Relaxed point defects in La3Cu3Bi4 (I-43d)

Each is one defect in a periodic cell, named by the atoms that it adds and removes. Nearby atoms may have rearranged, and its site needn't be the most stable one. Unless it was free, the lattice is the bulk crystal's, which may come from another functional.

One interstitial Fe atom (Bi24Cu18FeLa18, charge +3, atomic moments summing to 1.3 μB), loosely relaxed in r2SCAN+rVV10:
61
Lattice="0 -10.0244 0 0 0 10.0244 -15.0366 -5.0122 5.0122" pbc="T T T"
Bi -0.789 -5.789 0.791
Bi -3.297 -1.703 1.706
La -6.268 -9.982 2.519
Cu -1.25 -10.006 2.499
La -3.788 -5.012 2.484
Bi -3.298 -8.309 3.304
Bi -6.725 -6.72 3.314
La -10.033 -7.544 3.773
La 0.002 -7.527 3.766
Cu -4.918 -2.469 3.8
Bi -9.217 -10.837 4.211
Bi -10.845 -4.229 4.228
Bi -0.811 -4.214 4.22
La -12.515 -11.259 5.012
Cu -7.507 -8.763 5.013
Cu -12.528 -6.27 4.997
Cu -2.497 -6.254 4.993
La -2.451 -1.218 5.007
La -7.541 -3.78 5.069
Bi -14.241 -14.232 5.804
Bi -5.805 -10.797 5.768
Bi -4.225 -4.231 5.784
Cu -10.064 -12.532 6.242
La -4.992 -7.531 6.239
La -15.015 -7.507 6.292
Bi -11.746 -8.335 6.703
Bi -1.689 -8.286 6.7
Bi -8.344 -6.733 6.703
Cu -13.792 -10.034 7.533
La -8.786 -10.002 7.499
Cu -3.716 -9.964 7.498
Cu -6.27 -5.073 7.456
La -11.318 -5.038 7.518
La -1.242 -4.995 7.511
Bi -11.741 -11.741 8.317
Bi -8.405 -3.242 8.325
Bi -1.635 -1.675 8.301
La -4.861 -2.389 8.593
Cu -10.064 -7.534 8.766
Bi -5.797 -9.262 9.232
Bi -14.218 -5.809 9.211
Bi -4.135 -5.843 9.228
Fe -6.343 -4.3 9.741
Cu -12.511 -13.781 10.035
Cu -7.456 -11.338 10.007
La -12.531 -8.781 10.013
La -2.477 -8.774 10.023
La -7.597 -6.538 10.036
Cu -2.437 -3.721 10.031
Bi -9.255 -9.282 10.826
Bi -10.822 -5.804 10.822
La -10.026 -12.541 11.306
Cu -4.96 -7.563 11.273
Cu -14.996 -7.521 11.254
Bi -13.311 -11.732 11.744
Bi -6.799 -3.197 11.964
Cu -11.285 -10.012 12.531
La -13.789 -4.997 12.521
Cu -8.809 -5.062 12.591
Bi -13.33 -8.3 13.317
Cu -15.01 -12.503 13.784

One interstitial Fe atom (Bi48Cu36FeLa36, charge -1, atomic moments summing to 1 μB), relaxed in r2SCAN+rVV10:
121
Lattice="-10.0244 0 10.0244 -10.0244 0 -10.0244 -5.0122 -15.0366 -5.0122" pbc="T T T"
Cu -13.793 -9.959 -12.531
Fe -13.125 -13.652 -12.139
La -15.024 -12.5 -11.209
La -12.538 -8.728 -10.019
Cu -12.446 -13.788 -9.856
Bi -10.832 -5.818 -9.219
Cu -15.038 -7.502 -8.759
La -10.025 -2.533 -8.779
La -10.009 -12.526 -8.74
Bi -16.742 -13.336 -8.302
Bi -13.325 -11.686 -8.287
Cu -18.795 -15.034 -7.509
La -16.284 -10.012 -7.52
Cu -11.267 -10.009 -7.508
La -13.786 -5.005 -7.517
Cu -8.766 -5.018 -7.52
Cu -11.299 -0.019 -7.544
Bi -13.331 -8.321 -6.702
Bi -16.732 -6.701 -6.704
Bi -6.708 -6.707 -6.705
Cu -15.027 -12.515 -6.253
La -10.014 -7.511 -6.255
Cu -15.023 -2.498 -6.263
Bi -9.253 -0.865 -5.876
Bi -20.845 -14.225 -5.818
Bi -10.835 -14.218 -5.819
Bi -19.227 -10.826 -5.826
Bi -9.218 -10.822 -5.806
Bi -10.829 -4.198 -5.827
La -17.537 -13.779 -5.002
La -7.543 -13.753 -5.012
La -22.556 -11.284 -4.989
La -12.531 -11.27 -4.997
Cu -17.532 -8.761 -5.013
Cu -7.514 -8.765 -5.001
Cu -12.517 -6.256 -5.028
La -7.5 -3.731 -5.029
La -12.528 -1.247 -5.02
Bi -24.337 -14.33 -4.342
Bi -14.224 -14.228 -4.204
Bi -15.836 -10.819 -4.196
Bi -5.819 -10.812 -4.194
Bi -14.217 -4.202 -4.203
Bi -15.832 -0.799 -4.202
Bi -5.798 -0.83 -4.152
Cu -20.006 -12.494 -3.757
La -15.022 -7.509 -3.757
La -5.007 -7.499 -3.761
Cu -10.031 -12.529 -3.749
Cu -10.023 -2.518 -3.746
Bi -21.736 -8.302 -3.332
Bi -11.716 -8.315 -3.315
Bi -18.341 -6.695 -3.321
Bi -8.324 -6.693 -3.317
Cu -16.281 -15.034 -2.505
La -11.273 -15.033 -2.503
La -18.759 -10.01 -2.517
Cu -13.774 -10.018 -2.495
La -8.775 -10.02 -2.494
Cu -16.275 -5.012 -2.518
La -11.271 -5.006 -2.505
Cu -6.262 -5.003 -2.516
La -8.792 0.001 -2.511
Cu -3.746 0.001 -2.493
Bi -18.334 -13.335 -1.685
Bi -8.325 -13.345 -1.7
Bi -11.718 -11.718 -1.687
Bi -21.67 -11.563 -1.681
Bi -18.336 -3.341 -1.717
Bi -8.314 -3.318 -1.7
Bi -11.723 -1.7 -1.693
Cu -20.039 -7.513 -1.26
Cu -10.016 -7.507 -1.253
La -15.024 -12.529 -1.24
La -15.022 -2.512 -1.248
La -5.005 -2.506 -1.244
Bi -15.834 -9.206 -0.809
Bi -5.834 -9.172 -0.801
Bi -14.22 -5.825 -0.809
Bi -4.209 -5.819 -0.809
Cu -17.524 -1.281 -0.064
Cu -12.525 -13.779 0.003
Cu -17.523 -11.272 -0.009
Cu -7.515 -11.276 -0.003
La -12.515 -8.756 -0.001
La -17.539 -6.271 -0.003
La -7.522 -6.26 0.001
Cu -12.518 -3.762 0.01
Cu -2.511 -3.763 -0.001
Cu -7.503 -1.249 -0.016
Bi -19.236 -9.213 0.81
Bi -9.216 -9.206 0.816
Bi -10.827 -5.813 0.811
La -10.009 -2.501 1.246
La -10.012 -12.526 1.261
Cu -15.028 -7.519 1.255
Bi -16.721 -13.329 1.702
Bi -13.327 -11.705 1.702
Bi -16.729 -3.324 1.677
Bi -6.701 -3.308 1.694
Bi -13.309 -1.705 1.688
Bi -3.324 -1.699 1.682
La -16.288 -10.008 2.509
Cu -11.269 -10.02 2.513
La -13.784 -5.014 2.505
Cu -8.768 -5.006 2.504
La -16.253 -0.028 2.537
Bi -13.329 -8.336 3.316
Cu -15.034 -12.495 3.751
La -10.017 -7.515 3.766
Cu -15.003 -2.524 3.758
Bi -10.825 -4.194 4.192
Bi -9.213 -0.812 4.201
Cu -12.516 -6.257 4.99
La -7.503 -3.75 4.999
La -12.531 -1.259 5.017
Bi -14.212 -4.21 5.824
Cu -10.01 -2.513 6.263
La -11.275 -5.009 7.512
La -8.753 -0.007 7.496
Bi -11.715 -1.699 8.327

One interstitial Al atom (AlBi24Cu18La18, charge +3), relaxed in r2SCAN+rVV10:
61
Lattice="0 -10.0244 0 0 0 10.0244 -15.0366 -5.0122 5.0122" pbc="T T T"
Bi -0.831 -5.807 0.817
Bi -3.356 -1.703 1.629
Cu -1.283 -9.97 2.406
La -3.768 -4.988 2.395
La -6.342 -10.029 2.527
Bi -3.399 -8.271 3.293
Bi -6.74 -6.715 3.352
Cu -5.051 -2.487 3.735
La -10.068 -7.539 3.792
La -0.026 -7.544 3.768
Bi -9.252 -10.851 4.235
Bi -10.893 -4.232 4.232
Bi -0.905 -4.227 4.247
La -2.543 -1.062 4.758
La -12.539 -11.272 5.04
Cu -12.581 -6.315 5.025
Cu -2.529 -6.315 5.001
La -7.649 -3.743 5.032
Cu -7.534 -8.793 5.058
Bi -4.441 -4.424 5.621
Bi -14.235 -14.243 5.836
Bi -5.864 -10.909 5.853
Cu -10.085 -12.547 6.291
La -5.043 -7.649 6.337
Cu -0.269 -2.524 6.342
La -15.002 -7.586 6.458
Bi -11.759 -8.356 6.743
Bi -1.742 -8.403 6.712
Bi -8.37 -6.72 6.723
Al -2.903 -2.847 7.158
La -8.853 -10.02 7.543
La -1.109 -5.254 7.545
La -11.352 -5.049 7.536
Cu -6.347 -5.031 7.534
Cu -3.712 -10.316 7.561
Cu -13.817 -10.076 7.592
Bi -8.448 -3.352 8.345
Bi -11.76 -11.736 8.36
Bi -1.381 -1.424 8.672
Cu -10.047 -7.522 8.782
La -5.293 -2.527 8.969
Bi -5.859 -9.232 9.226
Bi -4.264 -5.827 9.17
Bi -14.292 -5.838 9.264
Cu -2.526 -3.707 9.778
Cu -12.519 -13.797 10.01
La -7.573 -6.279 10.035
Cu -7.634 -11.256 10.067
La -12.582 -8.752 10.059
La -2.581 -8.634 10.06
Bi -10.846 -5.841 10.847
Bi -9.276 -9.196 10.855
La -10.059 -12.546 11.31
Cu -5.089 -7.51 11.279
Bi -13.315 -11.739 11.717
Bi -6.801 -3.328 11.777
Cu -11.308 -10.019 12.545
La -13.657 -4.985 12.486
Cu -8.824 -5.045 12.574
Bi -13.41 -8.342 13.355
Cu -14.993 -12.622 13.811

One interstitial Al atom (AlBi24Cu18La18, charge +1), loosely relaxed in r2SCAN+rVV10:
61
Lattice="0 -10.0244 0 0 0 10.0244 -15.0366 -5.0122 5.0122" pbc="T T T"
Bi -0.856 -5.799 0.768
La -0.017 -2.552 1.309
Bi -3.351 -1.72 1.635
Cu -1.289 -9.994 2.431
La -3.786 -5.035 2.4
La -6.325 -10.055 2.547
Bi -3.384 -8.328 3.315
Bi -6.732 -6.745 3.378
La -0.019 -7.536 3.728
La -10.056 -7.543 3.81
Cu -5.008 -2.495 3.76
Bi -9.25 -10.85 4.245
Bi -10.868 -4.224 4.24
Bi -0.869 -4.215 4.184
La -2.444 -1.194 4.876
La -12.566 -11.272 5.015
Cu -12.576 -6.282 5
Cu -2.515 -6.308 4.961
Cu -7.517 -8.826 5.075
La -7.603 -3.77 5.087
Bi -4.308 -4.351 5.665
Bi -14.251 -14.225 5.806
Bi -5.834 -10.926 5.887
Cu -10.088 -12.536 6.28
La -5.022 -7.62 6.327
Bi -1.726 -8.366 6.689
Bi -11.767 -8.342 6.709
Bi -8.362 -6.74 6.724
Cu -13.835 -10.049 7.53
La -1.206 -5.12 7.5
La -11.362 -5.042 7.521
Cu -6.33 -5.05 7.535
Al -3.187 -2.753 7.512
Cu -3.762 -10.299 7.591
La -8.849 -10.03 7.553
Bi -11.759 -11.704 8.326
Bi -8.516 -3.382 8.357
Bi -1.196 -1.353 8.362
Cu -10.049 -7.522 8.77
La -5.486 -2.605 9.15
Bi -4.302 -5.889 9.223
Bi -14.222 -5.815 9.181
Bi -5.893 -9.261 9.252
Cu -2.618 -3.708 9.8
Cu -12.495 -13.756 9.965
La -12.557 -8.759 10.014
La -2.575 -8.703 10.036
Cu -7.723 -11.265 10.125
La -7.559 -6.322 10.053
Bi -10.825 -5.841 10.837
Bi -9.291 -9.179 10.876
Cu -15.033 -7.535 11.224
La -10.082 -12.549 11.339
Cu -5.09 -7.567 11.304
Bi -13.355 -11.682 11.7
Bi -6.842 -3.365 11.906
La -13.595 -4.93 12.442
Cu -11.307 -10.012 12.541
Cu -8.826 -5.081 12.608
Bi -13.381 -8.324 13.327
Cu -15.03 -12.568 13.77

One interstitial Al atom (AlBi24Cu18La18, charge -1), loosely relaxed in r2SCAN+rVV10:
61
Lattice="0 -10.0244 0 0 0 10.0244 -15.0366 -5.0122 5.0122" pbc="T T T"
Bi -0.826 -5.797 0.829
La -0.042 -2.525 1.223
Bi -3.333 -1.732 1.715
La -6.27 -9.939 2.468
Cu -1.258 -10.032 2.564
La -3.711 -5.011 2.659
Bi -3.354 -8.305 3.268
Bi -6.766 -6.71 3.327
La 0 -7.489 3.74
La -10.025 -7.511 3.8
Cu -5.046 -2.472 3.756
Bi -9.243 -10.848 4.186
Bi -10.875 -4.186 4.208
Bi -0.795 -4.153 4.189
La -12.566 -11.242 5.024
Cu -7.565 -8.778 5.003
Cu -12.522 -6.249 5.031
La -2.524 -1.243 5.022
Cu -2.461 -6.252 5.078
La -7.528 -3.764 5.06
Bi -5.869 -10.818 5.765
Bi -14.21 -14.234 5.858
Bi -4.251 -4.165 5.865
Cu -10.062 -12.507 6.245
La -5.08 -7.515 6.17
Bi -1.66 -8.356 6.682
Bi -11.774 -8.317 6.693
Bi -8.351 -6.679 6.697
La -0.983 -4.95 7.442
Cu -13.797 -10.009 7.524
La -8.848 -9.987 7.5
Cu -3.771 -9.945 7.49
La -11.302 -4.993 7.529
Cu -6.279 -4.955 7.749
Bi -11.736 -11.69 8.333
Bi -8.42 -3.258 8.296
Bi -1.727 -1.76 8.322
La -5.071 -2.328 8.649
Cu -10.124 -7.535 8.744
Bi -3.43 -6.302 8.69
Bi -5.858 -9.111 9.211
Bi -14.238 -5.8 9.21
Cu -12.54 -13.762 10.023
Cu -7.529 -11.234 9.991
La -12.53 -8.756 10.018
La -7.808 -6.365 10.029
Cu -2.803 -3.891 10.007
La -2.431 -8.969 10.08
Al -5.278 -4.965 10.083
Bi -9.262 -9.255 10.847
Bi -10.936 -5.802 10.894
La -10.035 -12.533 11.247
Cu -5.073 -7.245 11.154
Cu -14.991 -7.434 11.261
Bi -13.293 -11.724 11.718
Bi -6.76 -3.248 11.75
Cu -11.295 -10.005 12.544
La -13.818 -4.979 12.557
Cu -8.801 -5.002 12.568
Bi -13.31 -8.263 13.345
Cu -15.034 -12.523 13.82

One interstitial Al atom (AlBi24Cu18La18, charge -3), loosely relaxed in r2SCAN+rVV10:
61
Lattice="0 -10.0244 0 0 0 10.0244 -15.0366 -5.0122 5.0122" pbc="T T T"
Bi -0.839 -5.762 0.844
Bi -3.353 -1.708 1.613
Cu -1.284 -9.969 2.438
La -3.768 -4.979 2.428
La -6.345 -10.089 2.481
Bi -3.416 -8.304 3.304
Bi -6.757 -6.76 3.328
Cu -5.06 -2.524 3.726
La -10.079 -7.565 3.76
La -0.025 -7.548 3.762
Bi -9.273 -10.873 4.174
Bi -0.855 -4.284 4.228
Bi -10.859 -4.245 4.217
La -2.566 -1.208 4.825
La -12.558 -11.293 5.003
Cu -7.564 -8.819 5
Cu -2.564 -6.32 4.977
La -7.56 -3.802 5.012
Cu -12.531 -6.328 5.063
Bi -4.308 -4.312 5.743
Bi -5.917 -10.863 5.793
Bi -14.148 -14.181 5.909
Cu -10.067 -12.547 6.247
La -5.043 -7.633 6.308
Cu -0.323 -2.507 6.437
La -14.962 -7.575 6.494
Bi -11.707 -8.4 6.745
Bi -1.755 -8.414 6.69
Bi -8.39 -6.752 6.688
Al -2.684 -2.619 7.418
Cu -3.696 -10.302 7.523
La -8.812 -10.071 7.514
La -1.236 -5.228 7.51
La -11.329 -5.061 7.522
Cu -6.303 -5.065 7.501
Cu -13.793 -10.11 7.574
Bi -8.441 -3.392 8.306
Bi -11.732 -11.744 8.359
Cu -10.04 -7.561 8.776
La -5.228 -2.531 8.857
Bi -1.073 -1.149 8.96
Bi -5.847 -9.225 9.204
Bi -4.297 -5.847 9.222
Bi -14.297 -5.851 9.3
Cu -2.483 -3.618 9.742
Cu -12.529 -13.809 9.985
Cu -7.581 -11.319 10.035
La -7.538 -6.325 10.009
La -12.608 -8.752 10.069
La -2.543 -8.575 10.052
Bi -9.269 -9.232 10.831
Bi -10.843 -5.854 10.821
La -10.039 -12.559 11.282
Cu -5.103 -7.547 11.297
Bi -13.332 -11.724 11.675
Bi -6.789 -3.393 11.75
Cu -11.33 -10.034 12.533
Cu -8.815 -5.076 12.547
La -13.656 -4.979 12.521
Bi -13.403 -8.351 13.35
Cu -14.983 -12.603 13.801

One interstitial Al atom (AlBi24Cu18La18, charge -2, atomic moments summing to 0.7 μB), loosely relaxed in r2SCAN+rVV10:
61
Lattice="0 -10.0244 0 0 0 10.0244 -15.0366 -5.0122 5.0122" pbc="T T T"
Bi -0.826 -5.777 0.833
Bi -3.359 -1.708 1.617
Cu -1.281 -9.965 2.427
La -3.765 -4.973 2.431
La -6.342 -10.068 2.502
Bi -3.415 -8.29 3.313
Bi -6.756 -6.746 3.339
Cu -5.061 -2.52 3.728
La -10.082 -7.565 3.76
La -0.028 -7.553 3.766
Bi -9.261 -10.864 4.187
Bi -0.862 -4.287 4.225
Bi -10.861 -4.242 4.215
La -2.563 -1.185 4.802
La -12.549 -11.283 4.998
Cu -7.568 -8.805 5.017
Cu -12.549 -6.334 5.049
Cu -2.569 -6.306 4.991
La -7.563 -3.792 5.018
Bi -5.91 -10.861 5.793
Bi -4.306 -4.298 5.759
Bi -14.158 -14.189 5.885
Cu -10.063 -12.552 6.247
La -5.034 -7.633 6.319
Cu -0.303 -2.516 6.409
La -14.968 -7.595 6.501
Bi -11.715 -8.4 6.745
Bi -1.761 -8.416 6.691
Bi -8.387 -6.75 6.703
Al -2.666 -2.615 7.379
Cu -3.695 -10.307 7.525
La -8.82 -10.066 7.515
La -1.214 -5.232 7.509
La -11.329 -5.066 7.52
Cu -6.319 -5.077 7.504
Cu -13.794 -10.126 7.571
Bi -11.731 -11.753 8.342
Bi -8.433 -3.383 8.313
Cu -10.041 -7.565 8.779
La -5.227 -2.548 8.838
Bi -1.106 -1.151 8.984
Bi -5.854 -9.249 9.217
Bi -4.287 -5.835 9.231
Bi -14.291 -5.851 9.294
Cu -2.498 -3.627 9.734
Cu -12.522 -13.815 9.982
Cu -7.586 -11.31 10.036
La -7.544 -6.325 10.019
La -12.609 -8.765 10.067
La -2.56 -8.577 10.07
Bi -9.267 -9.23 10.83
Bi -10.84 -5.861 10.82
La -10.038 -12.558 11.281
Cu -5.102 -7.531 11.301
Bi -13.32 -11.741 11.684
Bi -6.784 -3.382 11.748
Cu -11.325 -10.026 12.527
Cu -8.814 -5.072 12.548
La -13.646 -4.99 12.508
Bi -13.412 -8.352 13.342
Cu -14.991 -12.617 13.793

One interstitial Al atom (AlBi24Cu18La18, atomic moments summing to 0.6 μB), relaxed in r2SCAN+rVV10:
61
Lattice="0 -10.0244 0 0 0 10.0244 -15.0366 -5.0122 5.0122" pbc="T T T"
Bi -0.849 -5.8 0.806
Bi -3.368 -1.717 1.607
Cu -1.306 -9.972 2.417
La -3.786 -4.99 2.421
La -6.35 -10.054 2.523
Bi -3.42 -8.278 3.325
Bi -6.755 -6.732 3.359
Cu -5.055 -2.505 3.73
La -10.081 -7.553 3.774
La -0.043 -7.549 3.77
Bi -9.262 -10.853 4.208
Bi -10.87 -4.231 4.225
Bi -0.885 -4.243 4.234
La -2.551 -1.159 4.791
La -12.556 -11.265 5.003
Cu -7.56 -8.801 5.037
Cu -12.581 -6.314 5.024
Cu -2.563 -6.294 4.996
La -7.591 -3.766 5.03
Bi -4.32 -4.309 5.743
Bi -14.219 -14.223 5.845
Bi -5.889 -10.871 5.823
Cu -10.078 -12.551 6.262
La -5.033 -7.636 6.329
Cu -0.32 -2.536 6.405
La -15.013 -7.6 6.455
Bi -11.752 -8.373 6.737
Bi -1.762 -8.403 6.688
Bi -8.376 -6.74 6.715
Al -2.806 -2.668 7.372
La -8.834 -10.05 7.53
La -1.219 -5.225 7.53
La -11.351 -5.059 7.524
Cu -6.33 -5.067 7.515
Cu -3.704 -10.311 7.557
Cu -13.827 -10.103 7.567
Bi -11.759 -11.731 8.328
Bi -8.463 -3.384 8.331
Cu -10.053 -7.55 8.773
Bi -1.1 -1.209 8.806
La -5.306 -2.571 8.908
Bi -5.872 -9.264 9.222
Bi -4.294 -5.857 9.236
Bi -14.294 -5.84 9.27
Cu -2.571 -3.669 9.74
Cu -12.517 -13.786 9.964
La -7.563 -6.326 10.031
Cu -7.633 -11.295 10.062
La -12.613 -8.742 10.058
La -2.611 -8.631 10.062
Bi -9.289 -9.214 10.839
Bi -10.836 -5.852 10.82
La -10.063 -12.551 11.298
Cu -5.114 -7.535 11.303
Bi -13.333 -11.714 11.699
Bi -6.8 -3.361 11.774
Cu -11.323 -10.011 12.532
La -13.605 -4.954 12.462
Cu -8.821 -5.063 12.562
Bi -13.416 -8.345 13.338
Cu -15.015 -12.616 13.788

One interstitial Al atom (AlBi24Cu18La18, charge +2, atomic moments summing to 0.6 μB), loosely relaxed in r2SCAN+rVV10:
61
Lattice="0 -10.0244 0 0 0 10.0244 -15.0366 -5.0122 5.0122" pbc="T T T"
Bi -0.835 -5.803 0.819
Bi -3.365 -1.713 1.616
Cu -1.291 -9.961 2.391
La -3.773 -4.984 2.403
La -6.336 -10.035 2.53
Bi -3.408 -8.254 3.299
Bi -6.745 -6.72 3.357
Cu -5.049 -2.496 3.741
La -10.068 -7.546 3.786
La -0.03 -7.544 3.77
Bi -9.249 -10.855 4.227
Bi -10.892 -4.233 4.23
Bi -0.901 -4.23 4.248
La -2.531 -1.077 4.736
La -12.545 -11.271 5.032
Cu -12.581 -6.314 5.023
Cu -2.537 -6.303 5.007
La -7.629 -3.755 5.032
Cu -7.536 -8.8 5.056
Bi -4.412 -4.4 5.673
Bi -14.233 -14.233 5.827
Bi -5.863 -10.905 5.851
Cu -10.079 -12.551 6.282
La -5.04 -7.642 6.34
Cu -0.259 -2.524 6.348
La -15.004 -7.591 6.458
Bi -11.753 -8.364 6.744
Bi -1.753 -8.395 6.706
Bi -8.373 -6.731 6.723
Al -2.885 -2.742 7.146
La -8.846 -10.035 7.545
La -1.158 -5.226 7.547
La -11.354 -5.051 7.534
Cu -6.351 -5.045 7.536
Cu -3.696 -10.304 7.561
Cu -13.817 -10.087 7.588
Bi -8.453 -3.364 8.344
Bi -11.756 -11.737 8.353
Bi -1.303 -1.418 8.729
Cu -10.051 -7.532 8.782
La -5.292 -2.548 8.953
Bi -5.863 -9.25 9.232
Bi -4.276 -5.843 9.195
Bi -14.281 -5.83 9.261
Cu -2.549 -3.698 9.758
Cu -12.517 -13.791 10.001
La -7.572 -6.297 10.039
Cu -7.628 -11.275 10.071
La -12.59 -8.751 10.059
La -2.585 -8.637 10.059
Bi -10.849 -5.844 10.843
Bi -9.277 -9.206 10.853
La -10.061 -12.551 11.31
Cu -5.096 -7.51 11.285
Bi -13.332 -11.729 11.715
Bi -6.795 -3.34 11.78
Cu -11.313 -10.022 12.543
La -13.662 -4.977 12.478
Cu -8.825 -5.051 12.573
Bi -13.41 -8.344 13.352
Cu -15.013 -12.609 13.799

One interstitial C atom (Bi24CCu18La18, charge +2), relaxed in r2SCAN+rVV10:
61
Lattice="0 -10.0244 0 0 0 10.0244 -15.0366 -5.0122 5.0122" pbc="T T T"
Bi -0.703 -5.905 0.768
Bi -3.276 -1.659 1.664
C -1.367 -7.949 1.926
La -6.327 -10.044 2.447
Cu -1.201 -9.916 2.432
La -3.836 -4.956 2.489
Bi -3.354 -8.243 3.231
Bi -6.696 -6.727 3.336
Cu -4.985 -2.468 3.712
La -9.999 -7.569 3.765
Bi -9.201 -10.854 4.206
Bi -10.885 -4.238 4.244
Bi -0.838 -4.219 4.18
La -12.442 -11.295 5.022
Cu -7.475 -8.787 5.006
Cu -12.494 -6.371 4.987
Cu -2.537 -6.267 4.999
La -7.503 -3.748 4.999
La -2.483 -1.278 4.995
Bi -14.102 -14.215 5.747
Bi -5.8 -10.832 5.772
Bi -4.22 -4.189 5.791
Cu -9.981 -12.572 6.273
La -15.025 -7.532 6.299
La -5.035 -7.503 6.315
Bi -11.715 -8.354 6.724
Bi -1.712 -8.346 6.655
Bi -8.331 -6.708 6.698
Cu -13.752 -10.057 7.544
Cu -3.768 -10.075 7.46
La -8.781 -10.028 7.512
La -1.302 -5.052 7.466
La -11.267 -5.044 7.549
Cu -6.278 -4.984 7.501
Bi -11.672 -11.743 8.347
Bi -8.335 -3.338 8.327
Bi -1.692 -1.742 8.314
Cu -9.994 -7.518 8.781
La -5.006 -2.504 8.76
La -14.933 -12.488 8.888
Bi -5.87 -9.236 9.176
Bi -14.236 -5.81 9.189
Bi -4.227 -5.821 9.216
La -2.554 -8.788 9.899
Cu -7.513 -11.31 10.002
La -12.519 -8.799 10.024
La -7.524 -6.267 10.011
Cu -2.486 -3.802 10.031
Cu -12.454 -13.808 10.074
Bi -9.219 -9.231 10.826
Bi -10.833 -5.864 10.873
Cu -15.033 -7.551 11.247
Cu -5.046 -7.531 11.224
La -10.002 -12.548 11.286
Bi -6.722 -3.326 11.708
Bi -13.283 -11.719 11.775
Cu -11.265 -10.018 12.527
La -13.818 -5.04 12.496
Cu -8.785 -5.053 12.558
Bi -13.396 -8.38 13.346
Cu -14.991 -12.54 13.729

One interstitial C atom (Bi24CCu18La18), relaxed in r2SCAN+rVV10:
61
Lattice="0 -10.0244 0 0 0 10.0244 -15.0366 -5.0122 5.0122" pbc="T T T"
Bi -0.783 -5.825 0.84
Bi -3.288 -1.691 1.712
La -6.272 -10.04 2.483
Cu -1.237 -9.998 2.531
La -3.731 -5.016 2.505
Bi -6.69 -6.728 3.325
Bi -3.319 -8.347 3.351
La -10.007 -7.542 3.748
Cu -4.976 -2.495 3.764
Bi -9.218 -10.858 4.168
Bi -10.856 -4.211 4.182
Bi -0.827 -4.18 4.197
La -12.533 -11.261 5
Cu -7.487 -8.798 5.008
Cu -12.497 -6.272 4.991
Cu -2.489 -6.241 5.012
La -7.509 -3.764 5.033
La -2.496 -1.239 5.031
Bi -14.211 -14.22 5.831
Bi -5.821 -10.832 5.824
Bi -4.205 -4.195 5.842
Cu -10.057 -12.527 6.208
La -15.001 -7.509 6.281
La -5.027 -7.498 6.267
Bi -11.734 -8.33 6.683
Bi -1.718 -8.265 6.735
Bi -8.33 -6.691 6.703
Cu -13.778 -10.037 7.547
La -8.826 -10.004 7.489
Cu -3.762 -9.973 7.526
La -11.308 -5.014 7.523
La -1.217 -4.983 7.515
Cu -6.342 -4.911 7.559
Bi -11.722 -11.712 8.322
Bi -8.452 -3.262 8.274
Bi -1.671 -1.673 8.328
Cu -10.05 -7.519 8.749
La -15.028 -12.514 8.79
La -4.973 -2.46 8.77
Bi -5.843 -9.209 9.207
Bi -14.233 -5.822 9.228
Bi -4.116 -5.836 9.323
C -6.026 -4.51 9.611
Cu -12.522 -13.789 10.03
Cu -7.535 -11.293 9.983
La -12.525 -8.771 10.017
La -7.565 -6.353 10.045
Cu -2.388 -3.737 10.042
La -2.475 -8.826 10.059
Bi -9.259 -9.26 10.823
Bi -10.854 -5.843 10.849
La -10.059 -12.556 11.251
Cu -4.952 -7.589 11.302
Cu -15.005 -7.516 11.272
Bi -13.348 -11.703 11.718
Bi -6.745 -3.324 11.68
Cu -11.302 -10.013 12.508
La -13.806 -4.998 12.532
Cu -8.774 -5.048 12.556
Bi -13.352 -8.327 13.344
Cu -15.014 -12.511 13.806

One interstitial C atom (Bi24CCu18La18, charge -2), loosely relaxed in r2SCAN+rVV10:
61
Lattice="0 -10.0244 0 0 0 10.0244 -15.0366 -5.0122 5.0122" pbc="T T T"
Bi -0.803 -5.867 0.81
La 0 -2.522 1.247
Bi -3.284 -1.682 1.693
La -4.004 -4.95 2.275
Cu -1.26 -9.996 2.48
La -6.264 -9.933 2.505
Bi -3.32 -8.318 3.288
Bi -6.751 -6.72 3.33
La -10.028 -7.526 3.752
La -0.012 -7.526 3.76
Cu -5.003 -2.425 3.769
Bi -9.251 -10.837 4.204
Bi -10.876 -4.201 4.204
Bi -0.833 -4.19 4.168
Cu -2.514 -6.24 4.918
La -12.548 -11.274 4.996
Cu -7.508 -8.781 5.02
Cu -12.513 -6.285 4.999
La -2.505 -1.26 5.007
La -7.525 -3.776 5.077
Bi -14.218 -14.229 5.807
Bi -5.842 -10.853 5.843
Bi -4.18 -4.196 5.752
La -4.982 -7.556 6.212
Cu -10.045 -12.527 6.253
Bi -1.696 -8.355 6.647
Bi -11.737 -8.338 6.698
Bi -8.334 -6.699 6.704
Cu -6.215 -5.059 7.387
Cu -3.796 -10.105 7.53
Cu -13.806 -10.044 7.536
La -8.802 -9.996 7.503
La -11.294 -5.029 7.531
La -1.259 -5.037 7.459
Bi -11.742 -11.715 8.314
Bi -8.376 -3.283 8.312
Bi -1.699 -1.714 8.303
Cu -9.957 -7.484 8.791
Bi -4.043 -5.991 9.042
La -5.05 -2.721 8.998
Bi -5.842 -9.244 9.166
Bi -14.237 -5.826 9.196
Cu -12.521 -13.802 10.023
Cu -7.557 -11.234 10.002
La -2.487 -8.819 9.964
La -12.513 -8.745 10.002
Cu -2.37 -3.812 9.965
La -7.31 -6.023 10.059
C -5.653 -4.39 10.629
Bi -9.227 -9.187 10.83
Bi -10.813 -5.827 10.836
La -10.106 -12.504 11.242
Cu -4.941 -7.611 11.203
Cu -15.014 -7.533 11.249
Bi -13.358 -11.703 11.699
Bi -6.951 -3.065 11.94
Cu -11.302 -9.993 12.504
La -13.802 -5.015 12.514
Cu -8.816 -5.009 12.587
Bi -13.364 -8.328 13.325
Cu -15.011 -12.535 13.752
